Relaxed structures from a DFT study of Au on Hf's site in HfZrO4 (Pc)

They can include metastable forms and reference structures, such as a clean host or a free molecule. Learned potentials proposed many of the starting structures, and made any amorphous part.

A periodic cell (AuHf23O96Zr24, charge +1), relaxed in HSE06:
144
Lattice="-5.2703 -10.0914 5.0721 -5.2277 5.0457 -10.1443 5.2845 -5.0457 -10.1443" pbc="T T T"
Zr -0.071 -1.215 -17.741
O -1.582 -5.068 -16.629
O -1.343 0.067 -16.448
O -0.573 -2.324 -15.872
Hf -2.441 -6.232 -15.236
Hf -2.407 -1.231 -15.176
Au 0.474 -3.809 -14.995
O -1.024 -4.835 -14.076
O -3.788 -0.197 -13.96
O -3.742 -5.195 -13.938
O -1.173 0.197 -13.931
O -4.491 -7.893 -13.426
O -1.876 -7.172 -13.388
O -4.516 -2.855 -13.411
O -1.891 -2.153 -13.369
O 0.696 -2.875 -13.272
Zr -2.741 -8.886 -12.674
Zr -5.373 -6.232 -12.661
Zr -0.113 -6.239 -12.668
Zr -2.758 -3.831 -12.662
Zr -2.761 1.185 -12.677
Zr 2.606 -3.835 -12.589
Zr -0.157 -1.105 -12.625
O -1.376 -4.858 -11.454
O -3.974 -10.288 -11.392
O -1.358 -9.877 -11.4
O -4.018 -5.225 -11.396
O 1.276 -5.232 -11.423
O 3.895 -4.882 -11.365
O -4.012 -0.193 -11.396
O -1.393 0.193 -11.386
O -3.322 -7.904 -10.866
O -5.959 -7.276 -10.886
O -0.687 -7.221 -10.872
O -3.325 -2.861 -10.862
O 1.929 -2.841 -10.868
O -5.968 -2.207 -10.904
O -3.32 2.191 -10.877
O -0.696 -2.176 -10.836
Hf -2.432 -6.21 -10.155
Hf 0.209 -3.87 -10.151
Hf -2.396 -11.19 -10.112
Hf -5.051 -8.929 -10.132
Hf 0.209 -8.904 -10.139
Hf 2.84 -6.248 -10.112
Hf -5.073 -3.866 -10.129
Hf -2.435 -1.184 -10.123
Hf -5.053 1.163 -10.145
O -3.819 -10.277 -8.85
O -1.187 -9.901 -8.872
O -3.81 -5.236 -8.88
O 1.459 -5.221 -8.886
O -6.431 -4.891 -8.877
O -1.182 -4.861 -8.909
O -6.435 0.173 -8.923
O -1.184 0.189 -8.86
O 4.098 -4.879 -8.846
O -3.802 -0.2 -8.843
O 0.71 -7.9 -8.354
O -7.164 -2.223 -8.404
O -4.503 2.183 -8.361
O -1.923 -12.254 -8.33
O -4.547 -7.921 -8.337
O -7.167 -7.228 -8.331
O -1.92 -7.215 -8.347
O 3.374 -7.236 -8.316
O -4.544 -2.872 -8.347
O 0.738 -2.877 -8.336
O -1.899 -2.176 -8.326
Zr -0.14 -11.274 -7.59
Zr -2.774 -8.885 -7.58
Zr 2.477 -8.926 -7.6
Zr -5.396 -6.232 -7.596
Zr -0.143 -6.221 -7.619
Zr -8.02 -3.87 -7.608
Zr -2.783 -3.86 -7.626
Zr 2.51 -3.889 -7.588
Zr -5.466 -1.181 -7.589
Zr -0.127 -1.193 -7.607
Zr -2.773 1.169 -7.615
O -4.041 -10.256 -6.301
O 1.132 -10.264 -6.309
O -1.434 -9.911 -6.318
O 1.241 -5.252 -6.342
O -9.278 -5.237 -6.316
O -4.021 -5.213 -6.334
O -6.66 -4.875 -6.331
O -1.394 -4.848 -6.348
O -4.196 -0.026 -6.333
O -1.439 0.154 -6.323
O -0.744 -12.321 -5.819
O -3.349 -7.881 -5.796
O 1.933 -7.918 -5.787
O -5.965 -7.228 -5.776
O -0.713 -7.232 -5.816
O -8.615 -2.854 -5.821
O 1.937 -2.883 -5.794
O -3.354 -2.806 -5.834
O -5.988 -2.237 -5.811
O -0.685 -2.2 -5.783
O -3.286 2.165 -5.688
Hf 0.192 -13.967 -5.054
Hf 0.169 -8.902 -5.058
Hf -7.704 -6.225 -5.064
Hf -2.439 -6.208 -5.08
Hf -5.077 -3.873 -5.079
Hf 0.204 -3.904 -5.085
Hf -2.379 -1.23 -5.059
Hf -2.44 -11.256 -5.045
Hf -5.073 -8.897 -5.041
O -3.814 -10.264 -3.782
O -1.174 -9.929 -3.794
O -9.07 -5.22 -3.787
O -3.819 -5.22 -3.805
O -6.45 -4.852 -3.799
O -1.195 -4.862 -3.818
O -3.765 -0.109 -3.826
O -1.16 0.173 -3.775
O -1.908 -12.291 -3.266
O -4.553 -7.907 -3.253
O -1.92 -7.233 -3.29
O 0.703 -2.884 -3.273
O -4.524 -2.838 -3.293
O -1.925 -2.163 -3.264
O -7.19 -7.22 -3.242
Zr -2.78 -8.899 -2.51
Zr -5.412 -6.223 -2.528
Zr -0.162 -6.227 -2.534
Zr -2.778 -3.876 -2.532
Zr -0.121 -1.199 -2.517
O -1.423 -9.929 -1.252
O -4.037 -5.226 -1.266
O -1.411 -4.868 -1.282
O -4.057 -10.281 -1.245
O -3.374 -7.897 -0.733
O -6.016 -7.238 -0.727
O -3.347 -2.86 -0.727
O -0.721 -2.209 -0.725
Hf -2.461 -11.281 0.009
Hf -5.092 -8.911 0.013
Hf -2.46 -6.219 -0.009
O -3.826 -10.277 1.275
O -3.847 -5.237 1.266
O -4.574 -7.916 1.802

A periodic cell (AuHf23O96Zr24, net moment 1 μB), relaxed in HSE06:
144
Lattice="-5.2703 -10.0914 5.0721 -5.2277 5.0457 -10.1443 5.2845 -5.0457 -10.1443" pbc="T T T"
Zr -0.114 -1.181 -17.752
O -1.38 -4.852 -16.467
O -1.353 0.202 -16.472
O -0.68 -2.169 -15.923
Hf -2.417 -6.225 -15.214
Hf 0.209 -3.862 -15.213
Hf -2.416 -1.16 -15.214
O -3.798 -5.222 -13.953
O -1.169 -4.858 -13.944
O -3.822 -0.221 -13.938
O -1.197 0.215 -13.934
O -4.533 -7.909 -13.396
O -1.899 -7.212 -13.4
O -4.52 -2.886 -13.401
O 0.734 -2.867 -13.395
O -1.895 -2.163 -13.406
Zr -2.766 -8.904 -12.689
Zr -5.397 -6.165 -12.685
Zr -0.124 -6.219 -12.671
Zr -2.739 -3.869 -12.68
Zr 2.513 -3.863 -12.67
Zr -0.128 -1.184 -12.671
Zr -2.804 1.09 -12.616
O -4.003 -10.282 -11.419
O -1.386 -9.896 -11.414
O -3.947 -5.261 -11.406
O 1.256 -5.236 -11.393
O 3.884 -4.867 -11.402
O -1.357 -4.849 -11.397
O -4.005 -0.2 -11.389
O -1.371 0.175 -11.383
O -3.352 -7.902 -10.858
O -0.701 -7.237 -10.87
O -3.312 -2.863 -10.869
O 1.946 -2.865 -10.861
O -0.681 -2.186 -10.855
O -5.988 -7.2 -10.797
O -5.91 -2.131 -10.809
O -3.32 2.146 -10.784
Hf -2.421 -11.267 -10.161
Hf -5.036 -3.875 -10.184
Hf -5.044 -8.944 -10.137
Hf 0.196 -8.918 -10.145
Hf -2.416 -6.22 -10.145
Hf 2.826 -6.216 -10.133
Hf 0.213 -3.87 -10.129
Hf -2.42 -1.184 -10.119
Hf -5.071 1.169 -10.118
Au -7.574 -6.367 -9.91
O -3.824 -10.273 -8.899
O -1.182 -9.922 -8.892
O -3.802 -5.226 -8.872
O 1.459 -5.215 -8.859
O -6.464 -4.965 -8.932
O -1.17 -4.868 -8.869
O 4.072 -4.851 -8.872
O -3.817 -0.198 -8.864
O -6.449 0.176 -8.856
O -1.179 0.188 -8.868
O -1.901 -12.273 -8.35
O -4.548 -7.919 -8.34
O 0.712 -7.912 -8.334
O -1.903 -7.22 -8.332
O 3.342 -7.215 -8.327
O -4.575 -2.912 -8.312
O 0.731 -2.862 -8.317
O -7.171 -2.198 -8.321
O -1.924 -2.182 -8.336
O -4.565 2.16 -8.305
O -7.169 -7.194 -7.919
Zr -0.132 -11.291 -7.614
Zr -2.759 -8.912 -7.618
Zr 2.484 -8.91 -7.604
Zr -5.311 -6.226 -7.55
Zr -0.129 -6.216 -7.587
Zr -8.027 -3.886 -7.623
Zr -2.761 -3.861 -7.597
Zr 2.51 -3.827 -7.599
Zr -5.396 -1.195 -7.594
Zr -0.136 -1.166 -7.594
Zr -2.778 1.189 -7.604
O -4.009 -10.277 -6.355
O -1.383 -9.909 -6.367
O -9.267 -5.238 -6.363
O -6.612 -4.825 -6.354
O 1.233 -10.276 -6.334
O -3.996 -5.223 -6.307
O 1.24 -5.159 -6.318
O -1.395 -4.86 -6.32
O -4.048 -0.18 -6.323
O -1.456 0.178 -6.323
O -0.7 -12.287 -5.812
O -3.324 -7.895 -5.825
O 1.917 -7.878 -5.805
O -0.696 -7.221 -5.782
O -8.584 -2.868 -5.798
O -3.338 -2.847 -5.799
O -5.957 -2.166 -5.768
O -0.704 -2.179 -5.781
O -3.343 2.192 -5.788
O -5.915 -7.201 -5.727
O 1.946 -2.817 -5.716
Hf 0.193 -13.962 -5.071
Hf -2.434 -11.257 -5.091
Hf -5.046 -8.923 -5.055
Hf 0.191 -8.913 -5.079
Hf -7.683 -6.227 -5.095
Hf -5.071 -3.855 -5.062
Hf -2.454 -1.17 -5.063
Hf -2.436 -6.226 -5.048
Hf 0.172 -3.85 -5.035
O -1.194 -9.927 -3.869
O -3.81 -10.273 -3.843
O -9.082 -5.231 -3.828
O -3.823 -5.21 -3.801
O -6.46 -4.856 -3.819
O -1.201 -4.863 -3.793
O -3.819 -0.17 -3.796
O -1.176 0.168 -3.801
O -1.912 -12.248 -3.262
O -4.533 -7.883 -3.298
O -7.196 -7.207 -3.257
O -4.551 -2.858 -3.258
O -1.92 -2.184 -3.258
O -1.92 -7.222 -3.246
O 0.706 -2.911 -3.21
Zr -5.41 -6.226 -2.553
Zr -2.781 -8.941 -2.493
Zr -0.171 -6.254 -2.522
Zr -2.786 -3.867 -2.518
Zr -0.159 -1.206 -2.53
O -4.165 -10.126 -1.381
O -1.232 -9.731 -1.378
O -4.044 -5.227 -1.26
O -1.411 -4.849 -1.251
O -3.335 -7.889 -0.7
O -5.98 -7.236 -0.744
O -3.35 -2.856 -0.708
O -0.717 -2.186 -0.704
Hf -5.097 -8.919 -0.028
Hf -2.451 -6.222 0.01
O -3.811 -10.369 1.19
O -3.846 -5.24 1.272
O -4.562 -7.976 1.819

A periodic cell (AuHf23O96Zr24, charge -1), relaxed in HSE06:
144
Lattice="-5.2703 -10.0914 5.0721 -5.2277 5.0457 -10.1443 5.2845 -5.0457 -10.1443" pbc="T T T"
Zr -0.116 -1.184 -17.753
O -1.388 -4.851 -16.459
O -1.357 0.2 -16.472
O -0.681 -2.157 -15.905
Hf -2.42 -6.237 -15.21
Hf 0.201 -3.856 -15.21
Hf -2.428 -1.144 -15.199
O -3.797 -5.217 -13.952
O -1.174 -4.851 -13.937
O -3.825 -0.202 -13.94
O -1.206 0.249 -13.924
O -4.523 -7.917 -13.407
O -1.905 -7.208 -13.386
O -4.511 -2.876 -13.407
O 0.728 -2.861 -13.384
O -1.896 -2.148 -13.394
Zr -2.766 -8.927 -12.711
Zr -5.396 -6.165 -12.686
Zr -0.128 -6.223 -12.671
Zr -2.737 -3.865 -12.676
Zr 2.506 -3.861 -12.672
Zr -0.134 -1.164 -12.671
Zr -2.782 1.176 -12.56
O -4.003 -10.281 -11.431
O -1.382 -9.895 -11.421
O -3.928 -5.271 -11.408
O 1.259 -5.241 -11.395
O 3.888 -4.869 -11.408
O -1.351 -4.846 -11.394
O -3.995 -0.191 -11.386
O -1.343 0.204 -11.36
O -0.692 -7.236 -10.86
O -3.308 -2.862 -10.865
O 1.948 -2.873 -10.858
O -0.682 -2.179 -10.856
O -3.347 -7.912 -10.848
O -5.991 -7.209 -10.833
O -5.891 -2.113 -10.786
O -3.321 2.077 -10.633
Hf -2.417 -11.266 -10.167
Hf 0.198 -8.929 -10.153
Hf -5.031 -3.888 -10.175
Hf -5.051 -8.934 -10.147
Hf -2.42 -6.224 -10.145
Hf 2.833 -6.218 -10.137
Hf 0.211 -3.869 -10.134
Hf -2.419 -1.173 -10.118
Hf -5.091 1.154 -10.095
Au -7.591 -6.395 -9.951
O -3.83 -10.272 -8.906
O -1.185 -9.923 -8.898
O -3.805 -5.229 -8.879
O 1.458 -5.219 -8.865
O -6.475 -5.006 -8.946
O -1.17 -4.873 -8.869
O 4.074 -4.856 -8.877
O -3.831 -0.223 -8.851
O -1.181 0.188 -8.854
O -6.465 0.162 -8.84
O -1.906 -12.267 -8.346
O -4.584 -7.924 -8.323
O 0.706 -7.921 -8.33
O -1.915 -7.221 -8.323
O 3.334 -7.218 -8.328
O -4.581 -2.924 -8.292
O 0.724 -2.865 -8.327
O -7.171 -2.213 -8.309
O -1.93 -2.188 -8.338
O -4.606 2.126 -8.247
Zr -8.025 -3.928 -7.658
Zr -0.129 -11.298 -7.617
Zr -2.764 -8.917 -7.619
Zr 2.48 -8.913 -7.599
Zr -0.13 -6.22 -7.591
Zr -2.769 -3.876 -7.601
Zr 2.504 -3.825 -7.602
Zr -5.399 -1.207 -7.581
Zr -0.144 -1.175 -7.584
Zr -2.791 1.19 -7.605
O -7.209 -7.127 -7.502
Zr -5.361 -6.248 -7.509
O -3.998 -10.283 -6.357
O -1.377 -9.911 -6.379
O -9.257 -5.247 -6.381
O -6.582 -4.764 -6.353
O 1.231 -10.277 -6.334
O -3.982 -5.231 -6.316
O 1.239 -5.177 -6.325
O -1.387 -4.859 -6.317
O -4.056 -0.18 -6.313
O -1.473 0.174 -6.321
O -0.696 -12.293 -5.817
O -3.292 -7.919 -5.812
O 1.923 -7.876 -5.8
O -0.689 -7.219 -5.781
O -8.579 -2.873 -5.804
O -3.338 -2.851 -5.798
O 1.92 -2.831 -5.758
O -0.707 -2.177 -5.766
O -3.341 2.187 -5.768
O -5.943 -2.146 -5.735
O -5.774 -7.103 -5.498
Hf -7.647 -6.266 -5.155
Hf 0.21 -13.975 -5.08
Hf -2.428 -11.259 -5.1
Hf 0.195 -8.911 -5.079
Hf -5.069 -3.864 -5.066
Hf -2.465 -1.172 -5.062
Hf -5.021 -8.92 -5.018
Hf -2.433 -6.229 -5.047
Hf 0.184 -3.86 -5.032
O -1.19 -9.937 -3.883
O -9.079 -5.257 -3.853
O -3.8 -10.279 -3.844
O -3.826 -5.213 -3.804
O -1.205 -4.86 -3.788
O -6.478 -4.841 -3.822
O -3.829 -0.171 -3.791
O -1.195 0.178 -3.806
O -1.909 -12.251 -3.271
O -4.513 -7.909 -3.234
O -7.217 -7.196 -3.217
O -1.913 -7.219 -3.238
O -4.552 -2.864 -3.245
O 0.709 -2.904 -3.195
O -1.927 -2.181 -3.25
Zr -5.424 -6.234 -2.582
Zr -2.766 -8.946 -2.48
Zr -0.154 -6.241 -2.517
Zr -2.788 -3.874 -2.517
Zr -0.163 -1.194 -2.547
O -4.188 -10.108 -1.403
O -1.169 -9.679 -1.415
O -4.043 -5.241 -1.267
O -1.411 -4.85 -1.245
O -3.31 -7.915 -0.666
O -5.972 -7.228 -0.735
O -3.344 -2.866 -0.701
O -0.704 -2.186 -0.697
Hf -5.102 -8.923 -0.032
Hf -2.445 -6.235 0.016
O -3.838 -10.388 1.168
O -3.849 -5.246 1.271
O -4.564 -7.985 1.822

A periodic cell (AuHf23O96Zr24, charge +1), relaxed in DD-r2SCAN (20.5% exact exchange):
144
Lattice="-5.2573 -10.0683 5.0593 -5.2122 5.0342 -10.1186 5.2723 -5.0342 -10.1186" pbc="T T T"
Zr -0.065 -1.207 -17.695
O -1.558 -5.043 -16.575
O -1.327 0.075 -16.404
O -0.565 -2.311 -15.818
Hf -2.428 -6.211 -15.195
Hf -2.397 -1.221 -15.136
Au 0.472 -3.801 -14.95
O -1.028 -4.814 -14.034
O -3.737 -5.188 -13.903
O -3.781 -0.2 -13.924
O -1.173 0.207 -13.897
O -4.483 -7.883 -13.379
O -4.507 -2.857 -13.363
O -1.875 -7.142 -13.341
O -1.887 -2.136 -13.326
O 0.69 -2.876 -13.227
Zr -2.728 -8.865 -12.64
Zr -5.353 -6.212 -12.628
Zr -0.107 -6.222 -12.631
Zr -2.742 -3.823 -12.63
Zr 2.605 -3.825 -12.556
Zr -0.151 -1.097 -12.592
Zr -2.749 1.185 -12.642
O -3.953 -10.265 -11.362
O -1.343 -9.849 -11.368
O -3.993 -5.214 -11.365
O 1.285 -5.221 -11.388
O -1.359 -4.84 -11.418
O -3.989 -0.193 -11.363
O -1.377 0.2 -11.354
O 3.897 -4.865 -11.335
O -5.944 -2.195 -10.861
O -3.305 -7.888 -10.822
O -5.937 -7.252 -10.844
O -0.678 -7.198 -10.828
O -3.307 -2.855 -10.82
O 1.93 -2.835 -10.827
O -0.686 -2.164 -10.794
O -3.304 2.184 -10.833
Hf -2.387 -11.161 -10.084
Hf -5.034 -8.907 -10.105
Hf 0.213 -8.884 -10.109
Hf -2.422 -6.191 -10.125
Hf 2.835 -6.227 -10.085
Hf -5.054 -3.857 -10.102
Hf 0.211 -3.86 -10.122
Hf -2.426 -1.175 -10.095
Hf -5.037 1.161 -10.116
O -3.804 -5.228 -8.857
O 1.451 -5.213 -8.862
O -6.418 -4.869 -8.855
O -1.183 -4.839 -8.885
O -6.421 0.184 -8.896
O -3.814 -10.259 -8.83
O -1.188 -9.868 -8.85
O 4.083 -4.857 -8.826
O -3.796 -0.203 -8.819
O -1.185 0.198 -8.839
O -7.148 -2.203 -8.369
O -1.923 -12.211 -8.296
O -4.539 -7.911 -8.303
O 0.705 -7.891 -8.318
O -7.152 -7.197 -8.297
O -1.918 -7.184 -8.311
O 3.361 -7.205 -8.283
O -4.536 -2.872 -8.314
O 0.732 -2.878 -8.301
O -1.898 -2.157 -8.292
O -4.496 2.169 -8.326
Zr -0.134 -11.244 -7.568
Zr -2.761 -8.863 -7.559
Zr 2.478 -8.904 -7.577
Zr -5.377 -6.213 -7.576
Zr -0.137 -6.203 -7.597
Zr -7.995 -3.86 -7.587
Zr -2.77 -3.85 -7.604
Zr 2.508 -3.877 -7.566
Zr -5.443 -1.173 -7.566
Zr -0.122 -1.186 -7.585
Zr -2.761 1.17 -7.593
O -4.018 -10.233 -6.283
O 1.143 -10.241 -6.29
O -1.417 -9.881 -6.299
O -9.243 -5.226 -6.299
O -3.999 -5.202 -6.315
O 1.249 -5.24 -6.32
O -6.631 -4.857 -6.312
O -1.379 -4.83 -6.329
O -4.163 -0.038 -6.304
O -1.422 0.162 -6.305
O -0.736 -12.285 -5.789
O -3.333 -7.864 -5.766
O 1.934 -7.9 -5.756
O -0.704 -7.208 -5.785
O 1.937 -2.877 -5.763
O -8.585 -2.847 -5.792
O -3.339 -2.802 -5.805
O -5.965 -2.224 -5.779
O -0.679 -2.186 -5.753
O -5.943 -7.204 -5.745
O -3.272 2.158 -5.656
Hf -2.43 -6.188 -5.064
Hf -5.06 -3.864 -5.064
Hf 0.204 -3.891 -5.069
Hf 0.195 -13.933 -5.039
Hf -2.432 -11.225 -5.031
Hf -5.057 -8.876 -5.027
Hf 0.172 -8.881 -5.043
Hf -7.681 -6.205 -5.049
Hf -2.377 -1.216 -5.047
O -3.809 -10.244 -3.774
O -1.176 -9.894 -3.785
O -9.051 -5.212 -3.779
O -3.814 -5.212 -3.795
O -6.437 -4.831 -3.789
O -1.197 -4.839 -3.807
O -3.762 -0.115 -3.81
O -1.164 0.185 -3.767
O -1.92 -7.201 -3.268
O 0.694 -2.885 -3.251
O -4.519 -2.841 -3.272
O -1.909 -12.247 -3.246
O -4.546 -7.898 -3.231
O -7.177 -7.19 -3.22
O -1.929 -2.141 -3.245
Zr -2.768 -8.878 -2.503
Zr -5.393 -6.204 -2.52
Zr -0.157 -6.209 -2.526
Zr -2.766 -3.863 -2.524
Zr -0.12 -1.191 -2.51
O -4.016 -5.214 -1.258
O -1.396 -4.849 -1.274
O -4.034 -10.258 -1.24
O -1.408 -9.898 -1.246
O -3.359 -7.88 -0.717
O -5.995 -7.216 -0.71
O -3.333 -2.853 -0.71
O -0.714 -2.197 -0.709
Hf -2.452 -11.248 0.01
Hf -5.076 -8.891 0.014
Hf -2.451 -6.201 -0.006
O -3.822 -10.258 1.27
O -3.84 -5.229 1.264
O -4.568 -7.905 1.809

A periodic cell (AuHf23O96Zr24, net moment 1 μB), relaxed in DD-r2SCAN (20.5% exact exchange):
144
Lattice="-5.2573 -10.0683 5.0593 -5.2122 5.0342 -10.1186 5.2723 -5.0342 -10.1186" pbc="T T T"
Zr -0.108 -1.179 -17.708
O -1.363 -4.839 -16.426
O -1.337 0.202 -16.431
O -0.671 -2.161 -15.869
Hf -2.407 -6.209 -15.176
Hf 0.212 -3.858 -15.175
Hf -2.407 -1.157 -15.177
O -3.792 -5.218 -13.921
O -1.17 -4.841 -13.912
O -3.817 -0.229 -13.907
O -1.199 0.223 -13.903
O -4.526 -7.903 -13.351
O -1.899 -7.186 -13.355
O -4.511 -2.891 -13.357
O 0.727 -2.873 -13.351
O -1.895 -2.147 -13.361
Zr -2.753 -8.887 -12.658
Zr -5.379 -6.152 -12.651
Zr -0.119 -6.205 -12.641
Zr -2.728 -3.862 -12.648
Zr 2.511 -3.857 -12.639
Zr -0.122 -1.181 -12.64
Zr -2.792 1.084 -12.588
O -3.981 -10.263 -11.39
O -1.37 -9.872 -11.386
O -3.926 -5.253 -11.376
O 1.264 -5.23 -11.366
O 3.885 -4.854 -11.373
O -1.341 -4.835 -11.368
O -3.982 -0.205 -11.361
O -1.355 0.179 -11.355
O -3.337 -7.889 -10.817
O -5.968 -7.182 -10.758
O -0.691 -7.219 -10.83
O -3.295 -2.861 -10.828
O 1.948 -2.865 -10.821
O -0.672 -2.178 -10.815
O -5.887 -2.123 -10.766
O -3.303 2.134 -10.745
Hf -5.02 -3.87 -10.156
Hf -2.412 -11.241 -10.136
Hf -5.029 -8.926 -10.113
Hf 0.199 -8.902 -10.12
Hf -2.406 -6.205 -10.12
Hf 2.822 -6.201 -10.109
Hf 0.215 -3.865 -10.105
Hf -2.41 -1.18 -10.094
Hf -5.054 1.162 -10.093
Au -7.557 -6.355 -9.882
O -3.82 -10.258 -8.879
O -1.185 -9.893 -8.873
O -3.795 -5.222 -8.853
O -6.451 -4.948 -8.913
O 4.057 -4.835 -8.854
O 1.45 -5.213 -8.841
O -1.172 -4.851 -8.85
O -3.812 -0.207 -8.846
O -6.437 0.181 -8.838
O -1.181 0.194 -8.848
O -1.902 -12.235 -8.318
O -4.544 -7.912 -8.308
O 0.705 -7.908 -8.302
O -1.904 -7.193 -8.3
O 3.328 -7.189 -8.295
O -4.569 -2.92 -8.277
O 0.723 -2.869 -8.286
O -7.157 -2.183 -8.288
O -1.924 -2.166 -8.305
O -4.558 2.142 -8.273
O -7.16 -7.162 -7.882
Zr -0.128 -11.265 -7.596
Zr -2.748 -8.894 -7.599
Zr 2.481 -8.893 -7.586
Zr -0.125 -6.203 -7.569
Zr -8.001 -3.881 -7.604
Zr -2.749 -3.854 -7.578
Zr 2.507 -3.823 -7.582
Zr -5.378 -1.192 -7.576
Zr -0.13 -1.163 -7.576
Zr -2.766 1.182 -7.586
Zr -5.291 -6.209 -7.533
O -1.369 -9.883 -6.351
O -3.988 -10.258 -6.339
O 1.241 -10.258 -6.318
O -9.231 -5.231 -6.345
O -3.974 -5.216 -6.292
O 1.248 -5.155 -6.302
O -6.583 -4.81 -6.338
O -1.38 -4.847 -6.303
O -4.025 -0.185 -6.308
O -1.439 0.179 -6.308
O -0.693 -12.256 -5.784
O -3.31 -7.882 -5.798
O 1.917 -7.866 -5.778
O -0.688 -7.202 -5.754
O -8.555 -2.867 -5.77
O -3.322 -2.846 -5.771
O -0.696 -2.173 -5.754
O -3.328 2.181 -5.761
O -5.893 -7.181 -5.7
O 1.946 -2.821 -5.69
O -5.935 -2.157 -5.739
Hf 0.194 -13.934 -5.059
Hf -2.427 -11.231 -5.079
Hf 0.192 -8.898 -5.067
Hf -7.662 -6.213 -5.084
Hf -2.445 -1.166 -5.052
Hf -5.032 -8.905 -5.043
Hf -2.427 -6.212 -5.035
Hf -5.055 -3.849 -5.05
Hf 0.172 -3.847 -5.025
O -1.199 -9.898 -3.86
O -3.808 -10.261 -3.835
O -9.063 -5.228 -3.821
O -3.818 -5.208 -3.795
O -6.449 -4.839 -3.813
O -1.203 -4.846 -3.786
O -3.815 -0.179 -3.791
O -1.179 0.174 -3.795
O -4.527 -7.88 -3.278
O -1.914 -12.21 -3.244
O -7.183 -7.182 -3.239
O -1.922 -7.197 -3.226
O -4.545 -2.865 -3.238
O 0.701 -2.914 -3.196
O -1.921 -2.169 -3.239
Zr -2.769 -8.926 -2.488
Zr -5.393 -6.213 -2.547
Zr -0.168 -6.24 -2.515
Zr -2.776 -3.861 -2.513
Zr -0.156 -1.202 -2.524
O -4.14 -10.114 -1.371
O -1.219 -9.706 -1.374
O -4.023 -5.222 -1.257
O -1.397 -4.837 -1.248
O -3.32 -7.879 -0.684
O -5.959 -7.218 -0.729
O -3.336 -2.856 -0.693
O -0.709 -2.179 -0.69
Hf -5.08 -8.904 -0.028
Hf -2.444 -6.208 0.009
O -3.81 -10.353 1.187
O -3.842 -5.237 1.265
O -4.557 -7.969 1.824
